Relaxed structures from a DFT study of Al on Ga's site at the threading edge (a-type) dislocation in GaN (P63mc)

They can include metastable forms and reference structures, such as a clean host or a free molecule. Learned potentials proposed many of the starting structures, and made any amorphous part.

The defect in the dipole's cell (AlGa339N340), relaxed in r2SCAN:
680
Lattice="27.1075 0 -0.0001 1.6682 27.6389 -0.0003 0 0 10.3674" pbc="T T T"
Ga 19.439 0.188 0.004
Ga 22.793 0.185 0.002
Ga 16.04 0.355 0.005
Ga 26.205 0.355 0.002
Ga 2.51 0.544 0.002
Ga 12.651 0.544 0.002
Ga 5.908 0.703 0.002
Ga 9.268 0.705 0.002
Ga 21.126 2.897 -0.001
Ga 17.812 2.954 -0.001
Ga 0.713 3.092 -0.001
Ga 14.453 3.112 -0.001
Ga 4.133 3.291 0
Ga 7.595 3.471 0.001
Ga 13.77 17.251 0
Ga 10.725 17.38 0
Ga 18.441 19.788 0.01
Ga 15.415 19.981 0.004
Ga 2.949 20.054 0
Ga 12.329 20.114 0.002
Ga 6.067 20.155 0
Ga 9.204 20.175 0
Ga 17.323 22.639 0.007
Ga 14.082 22.805 0.001
Ga 7.612 22.914 0
Ga 10.847 22.9 0
Ga 22.785 25.031 0.015
Ga 19.279 25.248 0.015
Ga 26.268 25.251 0.004
Ga 2.572 25.449 0.001
Ga 15.902 25.419 0.003
Ga 5.93 25.593 0
Ga 9.246 25.64 0.001
Ga 12.557 25.578 0.001
Ga 21.299 19.254 0.108
Ga 20.428 22.554 0.116
N 21.16 8.388 1.947
N 24.294 8.412 1.947
N 18.035 8.453 1.947
N 27.406 8.529 1.945
N 14.945 8.599 1.946
N 3.335 8.747 1.938
N 11.932 8.816 1.934
N 6.161 9.155 1.891
N 9.117 9.201 1.885
N 19.647 11.206 1.939
N 22.708 11.172 1.938
N 25.761 11.26 1.938
N 16.616 11.351 1.941
N 1.656 11.47 1.937
N 13.625 11.561 1.938
N 4.588 11.784 1.923
N 10.692 11.837 1.921
N 7.634 11.931 1.917
N 21.189 13.95 1.929
N 24.217 13.982 1.929
N 18.184 14.096 1.934
N 27.203 14.195 1.934
N 15.206 14.319 1.939
N 3.06 14.471 1.933
N 12.229 14.538 1.934
N 6.099 14.635 1.931
N 9.182 14.656 1.931
N 22.708 16.676 1.899
N 19.728 16.812 1.925
N 25.664 16.898 1.927
N 16.775 17.077 1.938
N 1.52 17.183 1.937
N 13.779 17.271 1.94
N 4.558 17.354 1.938
N 7.642 17.422 1.939
N 10.73 17.393 1.94
N 21.3 19.534 1.904
N 24.093 19.554 1.887
N 18.416 19.819 1.937
N 27.006 19.888 1.937
N 15.403 19.996 1.944
N 2.955 20.062 1.941
N 12.324 20.122 1.946
N 6.068 20.158 1.944
N 9.203 20.178 1.946
N 20.529 22.466 1.945
N 24.943 22.476 1.945
N 28.227 22.692 1.949
N 19.44 0.161 1.972
N 22.789 0.155 1.971
N 16.04 0.328 1.968
N 26.202 0.319 1.966
N 2.508 0.51 1.965
N 12.652 0.515 1.967
N 5.907 0.681 1.97
N 9.266 0.685 1.971
N 17.814 2.932 1.964
N 21.126 2.878 1.963
N 24.443 2.916 1.963
N 0.713 3.059 1.963
N 14.451 3.087 1.964
N 4.132 3.257 1.968
N 11.049 3.284 1.968
N 7.594 3.462 1.982
N 19.516 5.634 1.957
N 22.766 5.62 1.957
N 16.252 5.725 1.959
N 26.039 5.686 1.958
N 2.259 5.842 1.962
N 12.938 5.894 1.962
N 5.677 6.114 1.974
N 9.526 6.168 1.972
N 17.318 22.625 1.959
N 4.371 22.834 1.953
N 14.074 22.797 1.955
N 7.611 22.904 1.954
N 10.843 22.892 1.955
N 22.778 24.993 1.988
N 19.284 25.219 1.975
N 26.269 25.216 1.969
N 2.573 25.419 1.961
N 15.899 25.395 1.964
N 5.929 25.571 1.962
N 9.245 25.623 1.963
N 12.555 25.56 1.963
Ga 19.461 2.017 2.593
Ga 22.786 2.012 2.593
Ga 16.097 2.166 2.594
Ga 26.161 2.157 2.594
Ga 2.461 2.346 2.596
Ga 12.71 2.355 2.596
Ga 5.892 2.535 2.599
Ga 9.294 2.544 2.599
Ga 21.137 4.723 2.592
Ga 17.863 4.777 2.592
Ga 24.415 4.76 2.592
Ga 0.63 4.893 2.593
Ga 14.553 4.922 2.591
Ga 4.022 5.089 2.598
Ga 11.169 5.122 2.596
Ga 7.584 5.323 2.635
Ga 19.577 7.475 2.592
Ga 22.735 7.461 2.592
Ga 25.89 7.525 2.593
Ga 16.439 7.564 2.593
Ga 1.904 7.664 2.594
Ga 13.344 7.715 2.593
Ga 4.933 7.876 2.595
Ga 10.343 7.923 2.591
Ga 21.168 10.222 2.591
Ga 24.26 10.246 2.592
Ga 18.089 10.291 2.592
Ga 15.051 10.441 2.591
Ga 27.327 10.366 2.592
Ga 3.228 10.585 2.588
Ga 12.06 10.654 2.587
Ga 6.146 10.949 2.588
Ga 9.144 10.985 2.586
Ga 19.649 13.032 2.588
Ga 22.711 12.994 2.587
Ga 25.767 13.087 2.589
Ga 16.631 13.189 2.589
Ga 1.659 13.307 2.587
Ga 13.649 13.403 2.587
Ga 4.622 13.595 2.589
Ga 10.677 13.645 2.589
Ga 7.646 13.728 2.589
Ga 21.186 15.761 2.58
Ga 24.237 15.793 2.583
Ga 18.181 15.926 2.583
Ga 27.226 16.024 2.586
Ga 15.218 16.162 2.588
Ga 3.086 16.297 2.589
Ga 12.222 16.363 2.591
Ga 6.116 16.451 2.59
Ga 9.179 16.472 2.591
Ga 22.677 18.47 2.56
Ga 19.796 18.655 2.565
Ga 25.642 18.709 2.586
Ga 16.856 18.92 2.59
Ga 1.48 19.016 2.59
Ga 13.83 19.104 2.591
Ga 4.537 19.181 2.59
Ga 7.641 19.248 2.59
Ga 10.75 19.221 2.591
Ga 18.921 21.612 2.565
Ga 26.693 21.697 2.587
Ga 15.649 21.82 2.583
Ga 2.79 21.885 2.586
Ga 6.01 21.987 2.588
Ga 9.224 22.009 2.589
Ga 12.433 21.952 2.588
Ga 20.955 24.197 2.59
Ga 24.599 24.285 2.599
Ga 17.54 24.451 2.584
Ga 28.034 24.51 2.59
Ga 14.187 24.629 2.589
Ga 4.287 24.663 2.59
Ga 7.598 24.739 2.59
Ga 10.885 24.728 2.59
Ga 22.775 26.884 2.594
Ga 19.366 27.046 2.593
Ga 26.202 27.054 2.593
Ga 2.512 27.25 2.593
Ga 15.972 27.23 2.593
Ga 5.907 27.411 2.593
Ga 12.594 27.403 2.593
Ga 9.255 27.468 2.593
Ga 7.653 8.445 2.716
Ga 23.718 21.217 2.69
N 24.414 4.778 4.55
N 19.58 7.474 4.54
N 22.734 7.462 4.54
N 25.884 7.524 4.538
N 16.448 7.558 4.538
N 1.888 7.657 4.533
N 13.367 7.701 4.532
N 4.903 7.853 4.524
N 10.383 7.894 4.519
N 7.659 8.152 4.51
N 21.168 10.213 4.533
N 24.264 10.236 4.533
N 18.085 10.276 4.534
N 15.046 10.421 4.532
N 27.335 10.351 4.532
N 3.24 10.566 4.528
N 12.054 10.633 4.526
N 6.164 10.904 4.506
N 9.132 10.944 4.502
N 19.641 13.014 4.526
N 22.715 12.98 4.525
N 25.782 13.069 4.526
N 16.617 13.165 4.529
N 1.678 13.286 4.527
N 13.634 13.38 4.53
N 4.641 13.571 4.521
N 10.664 13.622 4.521
N 7.649 13.706 4.517
N 21.184 15.736 4.514
N 24.254 15.77 4.515
N 18.162 15.897 4.52
N 27.24 16.006 4.524
N 15.206 16.139 4.531
N 3.1 16.277 4.528
N 12.212 16.344 4.53
N 6.123 16.436 4.527
N 9.176 16.457 4.528
N 22.716 18.419 4.469
N 19.758 18.595 4.493
N 25.628 18.705 4.516
N 16.858 18.898 4.533
N 1.477 19.001 4.533
N 13.83 19.089 4.537
N 4.537 19.172 4.535
N 7.641 19.242 4.536
N 10.749 19.211 4.537
N 23.513 21.303 4.535
N 18.899 21.601 4.539
N 26.658 21.703 4.547
N 15.655 21.817 4.548
N 2.781 21.89 4.545
N 6.008 21.993 4.545
N 9.224 22.013 4.545
N 12.437 21.953 4.547
N 19.46 2.038 4.559
N 22.79 2.036 4.558
N 16.099 2.191 4.556
N 26.163 2.189 4.555
N 2.462 2.38 4.559
N 12.71 2.384 4.56
N 5.894 2.559 4.568
N 9.293 2.565 4.569
N 21.138 4.736 4.55
N 17.866 4.791 4.55
N 0.625 4.917 4.551
N 14.561 4.94 4.551
N 4.019 5.117 4.56
N 11.175 5.146 4.56
N 7.59 5.333 4.593
N 20.974 24.253 4.561
N 24.596 24.314 4.568
N 17.543 24.474 4.558
N 28.029 24.534 4.555
N 14.189 24.647 4.554
N 4.286 24.684 4.553
N 10.885 24.743 4.553
N 7.598 24.756 4.552
N 22.778 26.908 4.569
N 19.371 27.075 4.561
N 26.205 27.09 4.559
N 2.513 27.284 4.556
N 15.972 27.259 4.558
N 5.909 27.438 4.558
N 12.593 27.426 4.559
N 9.255 27.489 4.559
Ga 19.44 0.188 5.188
Ga 22.793 0.186 5.185
Ga 16.04 0.356 5.189
Ga 26.205 0.355 5.186
Ga 2.51 0.544 5.186
Ga 12.651 0.544 5.186
Ga 5.908 0.703 5.185
Ga 9.268 0.705 5.185
Ga 21.126 2.897 5.183
Ga 24.446 2.942 5.183
Ga 17.812 2.954 5.183
Ga 0.713 3.092 5.183
Ga 14.453 3.112 5.183
Ga 4.133 3.291 5.183
Ga 11.049 3.316 5.182
Ga 7.595 3.471 5.184
Ga 19.518 5.642 5.18
Ga 22.766 5.63 5.181
Ga 16.257 5.733 5.178
Ga 26.035 5.7 5.179
Ga 2.253 5.857 5.175
Ga 12.946 5.903 5.172
Ga 5.68 6.139 5.171
Ga 9.522 6.199 5.168
Ga 18.037 8.445 5.182
Ga 21.16 8.383 5.182
Ga 24.293 8.407 5.182
Ga 27.403 8.519 5.182
Ga 14.951 8.583 5.181
Ga 3.33 8.728 5.181
Ga 11.943 8.793 5.179
Ga 6.198 9.099 5.162
Ga 9.093 9.146 5.157
Ga 19.642 11.192 5.182
Ga 22.71 11.16 5.182
Ga 25.77 11.246 5.182
Ga 16.607 11.331 5.181
Ga 1.669 11.45 5.18
Ga 13.618 11.537 5.179
Ga 4.611 11.755 5.175
Ga 10.675 11.809 5.175
Ga 7.638 11.907 5.173
Ga 21.186 13.931 5.18
Ga 24.228 13.963 5.181
Ga 18.17 14.071 5.181
Ga 27.221 14.176 5.179
Ga 15.192 14.295 5.18
Ga 3.081 14.448 5.179
Ga 12.214 14.516 5.181
Ga 6.11 14.618 5.179
Ga 9.177 14.639 5.179
Ga 22.715 16.647 5.189
Ga 19.714 16.769 5.178
Ga 25.673 16.888 5.176
Ga 16.767 17.054 5.182
Ga 1.532 17.163 5.181
Ga 4.567 17.34 5.182
Ga 13.77 17.251 5.184
Ga 7.644 17.412 5.182
Ga 10.725 17.38 5.183
Ga 24.053 19.581 5.169
Ga 18.441 19.788 5.192
Ga 26.989 19.874 5.179
Ga 15.415 19.981 5.188
Ga 2.949 20.054 5.184
Ga 12.329 20.114 5.186
Ga 6.067 20.155 5.184
Ga 9.204 20.175 5.184
Ga 24.891 22.47 5.168
Ga 17.322 22.64 5.191
Ga 28.211 22.7 5.178
Ga 4.367 22.845 5.182
Ga 14.082 22.805 5.185
Ga 7.612 22.914 5.183
Ga 10.846 22.9 5.184
Ga 22.785 25.031 5.199
Ga 19.279 25.248 5.199
Ga 26.268 25.251 5.188
Ga 2.572 25.449 5.185
Ga 15.901 25.419 5.187
Ga 5.93 25.593 5.184
Ga 9.246 25.64 5.184
Ga 12.557 25.578 5.185
Ga 21.292 19.258 5.315
Ga 20.428 22.554 5.297
N 26.202 0.318 7.15
N 2.508 0.51 7.149
N 17.814 2.932 7.148
N 21.126 2.877 7.147
N 24.443 2.916 7.147
N 0.712 3.059 7.147
N 14.452 3.086 7.148
N 19.516 5.634 7.141
N 22.766 5.62 7.141
N 16.253 5.725 7.143
N 26.038 5.687 7.142
N 2.258 5.842 7.146
N 12.938 5.894 7.146
N 21.16 8.389 7.131
N 24.294 8.413 7.131
N 18.036 8.454 7.131
N 27.405 8.53 7.129
N 14.945 8.599 7.129
N 3.335 8.747 7.122
N 11.932 8.816 7.118
N 6.161 9.155 7.075
N 9.118 9.201 7.068
N 19.648 11.208 7.123
N 22.708 11.174 7.122
N 25.759 11.263 7.122
N 16.615 11.35 7.124
N 1.656 11.47 7.121
N 13.625 11.56 7.121
N 4.588 11.784 7.107
N 10.692 11.837 7.105
N 7.634 11.931 7.101
N 21.192 13.957 7.112
N 24.214 13.989 7.112
N 18.183 14.094 7.118
N 27.204 14.195 7.117
N 15.206 14.319 7.122
N 3.06 14.471 7.117
N 12.229 14.538 7.118
N 6.099 14.635 7.115
N 9.181 14.656 7.115
N 22.709 16.727 7.112
N 19.723 16.806 7.105
N 25.667 16.895 7.108
N 16.775 17.076 7.123
N 1.52 17.183 7.121
N 13.778 17.271 7.124
N 4.558 17.355 7.122
N 7.642 17.423 7.123
N 10.729 17.393 7.124
N 21.321 19.481 7.112
N 24.065 19.522 7.092
N 18.423 19.814 7.12
N 26.998 19.886 7.119
N 15.405 19.996 7.127
N 2.952 20.062 7.125
N 12.325 20.122 7.129
N 6.068 20.158 7.128
N 9.203 20.178 7.129
N 20.538 22.457 7.127
N 24.941 22.469 7.127
N 17.321 22.623 7.143
N 28.226 22.69 7.133
N 4.37 22.833 7.136
N 14.075 22.797 7.139
N 7.611 22.904 7.138
N 10.843 22.892 7.138
N 2.572 25.419 7.145
N 15.9 25.394 7.148
N 5.928 25.571 7.145
N 9.245 25.623 7.146
N 12.556 25.559 7.147
N 19.44 0.16 7.156
N 22.789 0.154 7.155
N 16.041 0.327 7.152
N 12.652 0.514 7.15
N 5.907 0.68 7.154
N 9.267 0.685 7.154
N 4.132 3.257 7.152
N 11.049 3.284 7.152
N 7.594 3.462 7.165
N 5.677 6.114 7.158
N 9.526 6.168 7.156
N 22.778 24.991 7.171
N 19.286 25.216 7.159
N 26.268 25.213 7.153
Al 22.68 18.485 7.74
Ga 18.924 21.609 7.748
Ga 19.461 2.017 7.777
Ga 22.786 2.012 7.776
Ga 16.098 2.165 7.778
Ga 26.161 2.156 7.778
Ga 2.46 2.345 7.78
Ga 12.71 2.355 7.779
Ga 5.892 2.535 7.783
Ga 9.294 2.543 7.782
Ga 21.137 4.723 7.776
Ga 17.863 4.777 7.775
Ga 24.415 4.76 7.775
Ga 0.63 4.893 7.776
Ga 14.553 4.922 7.775
Ga 4.022 5.089 7.782
Ga 11.169 5.122 7.779
Ga 7.584 5.323 7.819
Ga 19.577 7.476 7.776
Ga 22.735 7.461 7.776
Ga 25.89 7.525 7.776
Ga 16.439 7.565 7.776
Ga 1.904 7.664 7.778
Ga 13.344 7.715 7.777
Ga 4.933 7.876 7.779
Ga 10.343 7.923 7.775
Ga 21.169 10.223 7.775
Ga 24.26 10.247 7.775
Ga 18.09 10.292 7.776
Ga 15.051 10.441 7.775
Ga 27.326 10.367 7.775
Ga 3.228 10.585 7.772
Ga 12.06 10.654 7.771
Ga 6.146 10.949 7.771
Ga 9.144 10.985 7.769
Ga 19.652 13.036 7.772
Ga 22.711 12.997 7.771
Ga 25.764 13.091 7.772
Ga 16.631 13.187 7.772
Ga 1.659 13.307 7.771
Ga 13.649 13.403 7.771
Ga 4.622 13.595 7.773
Ga 10.677 13.645 7.773
Ga 7.645 13.728 7.772
Ga 21.19 15.771 7.761
Ga 24.233 15.801 7.765
Ga 18.18 15.923 7.768
Ga 27.226 16.023 7.77
Ga 15.217 16.162 7.772
Ga 3.086 16.297 7.773
Ga 12.222 16.363 7.774
Ga 6.116 16.451 7.774
Ga 9.179 16.472 7.774
Ga 19.793 18.644 7.755
Ga 25.639 18.704 7.77
Ga 16.858 18.92 7.773
Ga 1.477 19.016 7.773
Ga 13.831 19.104 7.775
Ga 4.535 19.181 7.774
Ga 7.64 19.248 7.774
Ga 10.75 19.221 7.774
Ga 26.692 21.695 7.771
Ga 15.65 21.82 7.767
Ga 2.789 21.885 7.77
Ga 6.01 21.987 7.772
Ga 9.224 22.009 7.773
Ga 12.433 21.951 7.772
Ga 20.957 24.193 7.773
Ga 24.598 24.28 7.783
Ga 17.541 24.449 7.768
Ga 28.034 24.509 7.774
Ga 14.187 24.629 7.773
Ga 4.287 24.663 7.773
Ga 7.598 24.739 7.774
Ga 10.885 24.728 7.774
Ga 22.775 26.883 7.778
Ga 19.367 27.044 7.777
Ga 26.202 27.053 7.777
Ga 2.512 27.249 7.777
Ga 15.973 27.229 7.776
Ga 5.907 27.411 7.777
Ga 12.594 27.403 7.776
Ga 9.255 27.468 7.777
Ga 7.653 8.445 7.9
Ga 23.718 21.208 7.87
N 22.715 18.418 9.604
N 19.46 2.038 9.742
N 22.79 2.036 9.741
N 16.099 2.19 9.74
N 26.163 2.189 9.739
N 2.462 2.379 9.742
N 12.71 2.384 9.743
N 21.138 4.736 9.734
N 17.866 4.791 9.734
N 24.414 4.778 9.733
N 0.625 4.917 9.735
N 14.561 4.94 9.735
N 4.019 5.117 9.744
N 11.176 5.146 9.743
N 19.58 7.474 9.723
N 22.734 7.461 9.723
N 25.884 7.524 9.721
N 16.448 7.558 9.721
N 1.888 7.657 9.716
N 13.367 7.701 9.715
N 4.903 7.853 9.707
N 10.383 7.894 9.703
N 7.659 8.152 9.694
N 21.168 10.213 9.717
N 24.264 10.236 9.716
N 18.085 10.276 9.717
N 15.046 10.421 9.716
N 27.335 10.351 9.715
N 3.24 10.566 9.711
N 12.054 10.633 9.71
N 6.165 10.904 9.689
N 9.132 10.944 9.686
N 19.641 13.013 9.71
N 22.716 12.98 9.709
N 25.782 13.069 9.709
N 16.616 13.164 9.713
N 1.679 13.286 9.711
N 13.634 13.38 9.713
N 4.641 13.571 9.705
N 10.664 13.622 9.704
N 7.648 13.706 9.7
N 21.179 15.733 9.694
N 24.259 15.768 9.695
N 18.161 15.895 9.705
N 27.24 16.006 9.709
N 15.205 16.139 9.715
N 3.1 16.277 9.712
N 12.211 16.344 9.714
N 6.124 16.436 9.711
N 9.176 16.457 9.712
N 19.751 18.589 9.681
N 25.631 18.701 9.699
N 16.858 18.899 9.716
N 1.477 19.001 9.716
N 13.829 19.089 9.721
N 4.537 19.172 9.719
N 7.641 19.242 9.72
N 10.749 19.211 9.721
N 23.514 21.305 9.712
N 18.899 21.6 9.722
N 26.657 21.702 9.731
N 15.655 21.817 9.731
N 2.781 21.89 9.729
N 6.008 21.993 9.729
N 9.224 22.013 9.729
N 12.436 21.953 9.73
N 20.975 24.252 9.744
N 17.543 24.474 9.742
N 28.029 24.534 9.739
N 14.189 24.647 9.738
N 4.286 24.684 9.736
N 10.885 24.743 9.736
N 7.598 24.756 9.736
N 19.371 27.075 9.744
N 26.204 27.089 9.743
N 2.513 27.284 9.74
N 15.973 27.259 9.742
N 5.909 27.438 9.742
N 12.593 27.426 9.743
N 9.255 27.489 9.743
N 5.894 2.559 9.752
N 9.293 2.565 9.752
N 7.59 5.333 9.777
N 24.596 24.313 9.751
N 22.778 26.908 9.753
Ga 6.198 9.099 10.345
Ga 9.093 9.146 10.341
Ga 22.715 16.648 10.348
Ga 24.049 19.578 10.335
Ga 24.446 2.942 10.366
Ga 11.049 3.316 10.366
Ga 19.518 5.642 10.364
Ga 22.766 5.63 10.364
Ga 16.257 5.733 10.362
Ga 26.035 5.7 10.362
Ga 2.253 5.857 10.359
Ga 12.946 5.903 10.356
Ga 5.68 6.139 10.355
Ga 9.522 6.199 10.352
Ga 18.037 8.445 10.365
Ga 21.16 8.383 10.366
Ga 24.293 8.407 10.366
Ga 27.403 8.519 10.366
Ga 14.951 8.583 10.365
Ga 3.33 8.728 10.365
Ga 11.943 8.793 10.363
Ga 19.642 11.191 10.366
Ga 22.71 11.16 10.366
Ga 25.77 11.246 10.366
Ga 16.607 11.331 10.365
Ga 1.669 11.45 10.363
Ga 13.618 11.537 10.363
Ga 4.611 11.755 10.359
Ga 10.675 11.809 10.358
Ga 7.638 11.907 10.357
Ga 21.185 13.93 10.364
Ga 24.228 13.963 10.365
Ga 18.17 14.07 10.365
Ga 27.221 14.176 10.363
Ga 15.192 14.295 10.363
Ga 3.081 14.448 10.363
Ga 12.214 14.516 10.364
Ga 6.11 14.618 10.363
Ga 9.177 14.639 10.363
Ga 19.714 16.766 10.366
Ga 25.674 16.886 10.362
Ga 16.766 17.054 10.365
Ga 1.533 17.163 10.364
Ga 4.567 17.341 10.366
Ga 7.644 17.412 10.366
Ga 26.989 19.873 10.365
Ga 24.889 22.469 10.353
Ga 28.211 22.699 10.361
Ga 4.367 22.845 10.366
